Relaxed structures from a DFT study of gaseous AsH2(NHtBu); name: (tert-butylamino)arsine

They can include metastable forms and fragments. An ion may have rearranged or come apart. Learned potentials proposed many of the starting structures.

The neutral form of AsH2(NHtBu) (1 As, 4 C, 12 H and 1 N atoms, singlet), relaxed in ωB97X-D3(BJ):
18
pbc="F F F"
As 1.977 1.471 1.104
H 2.748 0.462 0.248
H 1.902 0.505 2.276
C 0.338 -0.294 -1.467
C -0.293 0.013 -0.1
C -1.8 0.246 -0.269
C -0.061 -1.156 0.861
N 0.259 1.248 0.49
H 1.426 -0.435 -1.377
H 0.156 0.535 -2.172
H -0.087 -1.212 -1.904
H -2.286 -0.634 -0.719
H -2.268 0.449 0.706
H -1.989 1.109 -0.928
H 1.01 -1.389 0.963
H -0.461 -0.918 1.859
H -0.566 -2.059 0.486
H -0.005 2.058 -0.055

The cation of AsH2(NHtBu) (1 As, 4 C, 12 H and 1 N atoms, charge +1, doublet), relaxed in ωB97X-D3(BJ):
18
pbc="F F F"
As 1.423 1.267 1.811
H 2.516 2.195 1.338
H 2.196 -0.022 1.953
C 0.125 -0.486 -1.661
C -0.237 -0.11 -0.213
C -1.665 0.468 -0.142
C -0.067 -1.292 0.734
N 0.684 0.976 0.167
H 1.152 -0.874 -1.727
H 0.022 0.376 -2.339
H -0.566 -1.269 -2.005
H -2.375 -0.306 -0.468
H -1.92 0.765 0.887
H -1.781 1.338 -0.806
H 0.953 -1.703 0.696
H -0.317 -1.023 1.775
H -0.759 -2.093 0.438
H 0.617 1.795 -0.437

The neutral form of AsH(NHtBu) (1 As, 4 C, 11 H and 1 N atoms, doublet), relaxed in ωB97X-D3(BJ):
17
pbc="F F F"
As -2.272 -0.527 1.439
H -2.094 -1.359 2.705
C 1.353 -0.772 -0.587
C 0.117 0.007 -0.121
C 0.538 1.376 0.441
C -0.849 0.197 -1.294
N -0.543 -0.794 0.919
H 1.06 -1.749 -1.001
H 2.045 -0.946 0.253
H 1.899 -0.211 -1.362
H 1.043 1.984 -0.327
H -0.344 1.929 0.8
H 1.231 1.25 1.289
H -1.734 0.782 -0.997
H -0.35 0.74 -2.111
H -1.192 -0.777 -1.675
H 0.092 -1.131 1.628

The cation of AsH(NHtBu) (1 As, 4 C, 11 H and 1 N atoms, charge +1, singlet), relaxed in ωB97X-D3(BJ):
17
pbc="F F F"
As -2.189 -1.112 1.122
H -2.04 -1.659 2.538
C 1.283 -0.818 -0.54
C 0.116 0.082 -0.115
C 0.62 1.436 0.401
C -0.895 0.255 -1.242
N -0.547 -0.594 1.037
H 0.924 -1.798 -0.889
H 1.992 -0.974 0.289
H 1.832 -0.338 -1.363
H 1.157 1.955 -0.405
H -0.216 2.073 0.727
H 1.32 1.309 1.242
H -1.746 0.888 -0.938
H -0.407 0.753 -2.092
H -1.275 -0.714 -1.606
H 0.07 -0.744 1.832

The anion of AsH(NHtBu) (1 As, 4 C, 11 H and 1 N atoms, charge -1, singlet), relaxed in ωB97X-D3(BJ):
17
pbc="F F F"
As -2.236 -0.788 1.609
H -1.725 0.28 2.614
C 1.401 -0.728 -0.648
C 0.081 -0.122 -0.142
C 0.385 1.187 0.61
C -0.827 0.179 -1.34
N -0.574 -1.127 0.704
H 1.201 -1.669 -1.185
H 2.073 -0.956 0.199
H 1.933 -0.037 -1.325
H 0.879 1.93 -0.043
H -0.553 1.614 0.996
H 1.044 0.989 1.473
H -1.805 0.526 -0.974
H -0.382 0.949 -1.995
H -0.992 -0.74 -1.926
H 0.097 -1.486 1.372
